Relaxed structures: Fm-3m Na2S(110) on P-3m1 Cs2PtC2(10-10)

5 cells of Na2S(110) on 5 of Cs2PtC2(10-10), with [1-1-2] along [1-213]; the film is strained by +2.3% and −3.4% in the plane and +0.5% along its normal. The learned potential PET-MAD placed the film on the substrate, for up to three pairs of terminations. DFT then relaxed up to 6 Å on each side of the interface, with the rest of the substrate held and the rest of the film rigid, and the same atoms of each slab alone.

The interface (50 C, 50 Cs, 80 Na, 25 Pt and 40 S atoms), relaxed in r2SCAN+rVV10:
245
Lattice="5.1987 5.6382 0 -15.5961 11.2763 0 0 0 56" pbc="T T F"
Cs -1.591 2.84 7.202
Cs -6.789 8.478 7.202
Cs -1.591 8.478 7.202
Cs -11.988 14.116 7.202
Cs -6.789 14.116 7.202
Pt -4.909 5.648 8.764
C -2.943 5.647 8.774
Pt 0.29 5.648 8.764
C 2.255 5.647 8.774
C -6.875 5.652 8.794
C -1.677 5.652 8.794
C 3.522 5.652 8.794
Pt -15.306 11.286 8.764
C -13.341 11.285 8.774
C -12.074 11.29 8.794
Pt -10.108 11.286 8.764
C -8.142 11.285 8.774
C -6.875 11.29 8.794
Pt -4.909 11.286 8.764
C -2.943 11.285 8.774
Cs -3.767 2.823 10.448
Cs 1.432 2.823 10.448
Cs -8.965 8.461 10.448
Cs -3.767 8.461 10.448
Cs -8.965 14.1 10.448
Cs -6.638 5.638 12.017
Cs -1.439 5.638 12.017
Cs 3.76 5.638 12.017
Cs -11.837 11.276 12.017
Cs -6.638 11.276 12.017
C -3.234 2.819 13.645
C -1.965 2.819 13.645
Pt 0 2.819 13.645
C 1.965 2.819 13.645
Pt -10.397 8.457 13.645
C -8.433 8.457 13.645
C -7.164 8.457 13.645
Pt -5.199 8.457 13.645
C -3.234 8.457 13.645
C -1.965 8.457 13.645
Pt 0 8.457 13.645
C -12.362 14.095 13.645
Pt -10.397 14.095 13.645
C -8.433 14.095 13.645
C -7.163 14.095 13.645
Cs -3.76 5.638 15.272
Cs 1.439 5.638 15.272
Cs -14.157 11.276 15.272
Cs -8.958 11.276 15.272
Cs -3.76 11.276 15.272
Cs -1.439 2.819 16.9
Cs -6.638 8.457 16.9
Cs -1.439 8.457 16.9
Cs -11.837 14.095 16.9
Cs -6.638 14.095 16.9
Pt 0 0 18.527
C -7.164 5.638 18.527
Pt -5.199 5.638 18.527
C -3.234 5.638 18.527
C -1.965 5.638 18.527
Pt 0 5.638 18.527
C 1.965 5.638 18.527
C 3.234 5.638 18.527
C -13.631 11.276 18.527
C -12.362 11.276 18.527
Pt -10.397 11.276 18.527
C -8.433 11.276 18.527
C -7.164 11.276 18.527
Pt -5.199 11.276 18.527
C -3.234 11.276 18.527
Cs -3.76 2.819 20.155
Cs 1.439 2.819 20.155
Cs -8.958 8.457 20.155
Cs -3.76 8.457 20.155
Cs -8.958 14.095 20.155
Cs -6.638 5.638 21.783
Cs -1.439 5.638 21.783
Cs 3.76 5.638 21.783
Cs -11.837 11.276 21.783
Cs -6.638 11.276 21.783
C -3.234 2.819 23.41
C -1.965 2.819 23.41
Pt 0 2.819 23.41
C 1.965 2.819 23.41
Pt -10.397 8.457 23.41
C -8.433 8.457 23.41
C -7.164 8.457 23.41
Pt -5.199 8.457 23.41
C -3.234 8.457 23.41
C -1.965 8.457 23.41
Pt 0 8.457 23.41
C -12.362 14.095 23.41
Pt -10.397 14.095 23.41
C -8.433 14.095 23.41
C -7.163 14.095 23.41
Cs 1.448 5.632 25.022
Cs -8.95 11.288 25.033
Cs -3.778 11.271 24.992
Cs -3.773 5.637 25.1
Cs -14.149 11.285 25.056
Cs -1.43 2.797 26.637
Cs -6.641 8.426 26.622
Cs -1.369 8.441 26.648
Cs -11.856 14.127 26.645
Cs -6.626 14.149 26.634
C -8.538 11.322 28.222
C -7.273 11.309 28.2
Pt -5.304 11.305 28.154
C -3.33 11.281 28.185
Pt -0.112 0.087 28.306
C -7.268 5.596 28.289
Pt -0.098 5.575 28.316
C 1.867 5.596 28.284
C 3.13 5.645 28.317
Pt -10.511 11.347 28.281
C -13.738 11.402 28.312
C -12.472 11.375 28.339
Pt -5.3 5.543 28.411
C -3.338 5.537 28.435
C -2.071 5.562 28.382
Cs -8.929 8.489 29.731
Cs -3.764 8.516 29.695
Cs -9.017 14.208 29.72
Cs -3.558 2.657 29.938
Cs 1.521 2.852 29.967
Na -1.339 5.652 30.809
Na -1.067 10.064 32.573
Na -11.503 12.322 32.634
S -1.209 2.644 32.654
Na 2.903 5.663 32.713
S -2.184 7.432 32.733
Na -14.965 11.875 32.825
S -10.595 14.937 32.809
S -8.388 6.206 32.908
S -9.451 10.496 32.908
Na -10.423 7.992 32.962
Na -7.426 8.695 32.992
Na -4.016 9.35 33.125
Na -8.638 13.027 33.059
Na -2.57 4.83 33.406
Na 0.384 3.055 34.908
Na -0.512 7.446 34.908
S -4.716 4.439 35.033
S -13.15 12.243 34.961
Na -2.653 2.331 35.078
S 1.503 5.5 35.109
Na -6.804 6.338 35.13
Na -3.719 7.035 35.121
S -5.783 8.949 35.128
Na -11.053 10.353 35.126
S -6.882 13.409 35.102
Na -12.101 14.796 35.092
Na -8.998 15.358 35.082
Na -7.89 10.836 35.162
Na -4.768 11.531 35.169
S -1.119 2.709 37.395
Na -3.196 4.661 37.395
Na -0.085 5.269 37.396
Na 3.043 5.789 37.395
S -8.397 6.092 37.395
S -2.158 7.22 37.395
Na -10.474 8.044 37.395
Na -7.363 8.652 37.396
Na -4.235 9.171 37.395
Na -1.124 9.78 37.396
S -9.437 10.602 37.395
Na -14.641 12.035 37.396
Na -11.513 12.554 37.395
Na -8.403 13.162 37.396
S -10.476 15.113 37.395
Na -2.684 2.45 39.696
Na 0.444 2.97 39.695
S -4.758 4.4 39.696
S 1.481 5.528 39.696
Na -6.835 6.352 39.695
Na -3.724 6.96 39.696
Na -0.596 7.48 39.695
S -5.798 8.911 39.696
Na -11.002 10.343 39.696
Na -7.874 10.863 39.695
Na -4.764 11.471 39.696
S -13.076 12.294 39.696
S -6.837 13.421 39.696
Na -12.042 14.854 39.696
Na -8.914 15.373 39.695
S -1.119 2.709 41.996
Na -3.196 4.661 41.996
Na -0.085 5.269 41.997
Na 3.043 5.789 41.996
S -8.397 6.092 41.996
S -2.158 7.22 41.996
Na -10.474 8.044 41.996
Na -7.363 8.652 41.997
Na -4.235 9.171 41.996
Na -1.124 9.78 41.997
S -9.437 10.602 41.996
Na -14.641 12.035 41.997
Na -11.513 12.554 41.996
Na -8.403 13.162 41.997
S -10.476 15.113 41.996
Na -2.684 2.45 44.297
Na 0.444 2.97 44.296
S -4.758 4.4 44.297
S 1.481 5.528 44.297
Na -6.835 6.352 44.296
Na -3.724 6.96 44.297
Na -0.596 7.48 44.296
S -5.798 8.911 44.297
Na -11.002 10.343 44.297
Na -7.874 10.863 44.296
Na -4.764 11.471 44.297
S -13.076 12.294 44.297
S -6.837 13.421 44.297
Na -12.042 14.854 44.297
Na -8.914 15.373 44.296
S -1.119 2.709 46.642
Na -3.205 4.663 46.574
Na -0.076 5.265 46.573
Na 3.033 5.791 46.574
S -8.397 6.092 46.642
S -2.159 7.22 46.642
Na -10.484 8.046 46.574
Na -7.354 8.648 46.573
Na -4.245 9.174 46.574
Na -1.115 9.775 46.573
S -9.437 10.602 46.642
Na -14.632 12.03 46.573
Na -11.523 12.557 46.574
Na -8.394 13.158 46.573
S -10.477 15.113 46.642
Na -2.813 2.453 48.831
Na 0.569 2.965 48.831
S -4.759 4.4 48.824
S 1.48 5.528 48.824
Na -6.709 6.348 48.831
Na -3.853 6.964 48.831
Na -0.47 7.476 48.831
S -5.798 8.911 48.824
Na -11.131 10.347 48.831
Na -7.749 10.858 48.831
Na -4.893 11.474 48.831
S -13.077 12.294 48.824
S -6.838 13.421 48.824
Na -12.171 14.857 48.831
Na -8.788 15.369 48.831

The strained slab of Fm-3m Na2S(110) alone (80 Na and 40 S atoms), relaxed in r2SCAN+rVV10:
120
Lattice="5.1987 5.6382 0 -15.5961 11.2763 0 0 0 30.24" pbc="T T F"
S -1.138 2.727 7.144
Na -3.091 4.674 7.137
Na -0.237 5.291 7.139
Na 3.15 5.801 7.136
S -8.415 6.112 7.145
S -2.181 7.237 7.146
Na -10.365 8.06 7.143
Na -7.508 8.678 7.134
Na -4.126 9.189 7.138
Na -1.273 9.8 7.141
S -9.453 10.622 7.145
Na -14.786 12.06 7.134
Na -11.401 12.573 7.134
Na -8.542 13.184 7.137
S -10.488 15.133 7.144
S -4.777 4.418 9.327
S 1.463 5.547 9.324
S -5.815 8.931 9.326
S -13.091 12.315 9.325
S -6.853 13.441 9.329
Na -2.693 2.464 9.393
Na 0.419 2.991 9.394
Na -6.86 6.376 9.393
Na -3.738 6.976 9.395
Na -0.624 7.499 9.394
Na -11.014 10.36 9.393
Na -7.901 10.884 9.394
Na -4.771 11.484 9.394
Na -12.049 14.871 9.393
Na -8.936 15.395 9.395
S -1.136 2.729 11.671
Na -3.213 4.681 11.67
Na -0.102 5.289 11.671
Na 3.026 5.809 11.67
S -8.414 6.112 11.671
S -2.176 7.24 11.671
Na -10.491 8.064 11.67
Na -7.38 8.672 11.671
Na -4.252 9.192 11.67
Na -1.142 9.8 11.671
S -9.454 10.623 11.671
Na -14.658 12.055 11.671
Na -11.531 12.575 11.67
Na -8.42 13.183 11.671
S -10.493 15.133 11.671
Na -2.701 2.47 13.972
Na 0.426 2.99 13.971
S -4.775 4.421 13.971
S 1.463 5.548 13.971
Na -6.852 6.373 13.971
Na -3.741 6.981 13.972
Na -0.613 7.5 13.971
S -5.815 8.931 13.971
Na -11.019 10.364 13.972
Na -7.892 10.883 13.971
Na -4.781 11.491 13.972
S -13.093 12.314 13.971
S -6.854 13.442 13.971
Na -12.059 14.874 13.972
Na -8.931 15.394 13.971
S -1.136 2.729 16.272
Na -3.213 4.681 16.271
Na -0.102 5.289 16.272
Na 3.026 5.809 16.271
S -8.414 6.112 16.272
S -2.176 7.24 16.272
Na -10.491 8.064 16.271
Na -7.38 8.672 16.272
Na -4.252 9.192 16.271
Na -1.142 9.8 16.272
S -9.454 10.623 16.272
Na -14.658 12.055 16.272
Na -11.531 12.575 16.271
Na -8.42 13.183 16.272
S -10.493 15.133 16.272
Na -2.701 2.47 18.573
Na 0.426 2.99 18.571
S -4.775 4.421 18.572
S 1.463 5.548 18.572
Na -6.852 6.373 18.571
Na -3.741 6.981 18.573
Na -0.613 7.5 18.571
S -5.815 8.931 18.572
Na -11.019 10.364 18.573
Na -7.892 10.883 18.571
Na -4.781 11.491 18.573
S -13.093 12.314 18.572
S -6.854 13.442 18.572
Na -12.059 14.874 18.573
Na -8.931 15.394 18.571
Na -3.223 4.684 20.85
Na -0.093 5.285 20.849
Na 3.016 5.811 20.85
Na -10.501 8.066 20.85
Na -7.371 8.668 20.849
Na -4.262 9.194 20.85
Na -1.133 9.796 20.849
Na -14.649 12.051 20.849
Na -11.541 12.577 20.85
Na -8.411 13.178 20.849
S -1.136 2.729 20.917
S -8.414 6.112 20.917
S -2.176 7.24 20.917
S -9.454 10.623 20.917
S -10.494 15.133 20.917
Na -2.83 2.474 23.106
Na 0.552 2.985 23.107
S -4.776 4.421 23.1
S 1.463 5.548 23.1
Na -6.726 6.368 23.107
Na -3.87 6.984 23.106
Na -0.488 7.496 23.107
S -5.816 8.931 23.1
Na -11.149 10.367 23.106
Na -7.766 10.879 23.107
Na -4.91 11.495 23.106
S -13.094 12.314 23.1
S -6.855 13.442 23.1
Na -12.188 14.877 23.106
Na -8.806 15.389 23.107
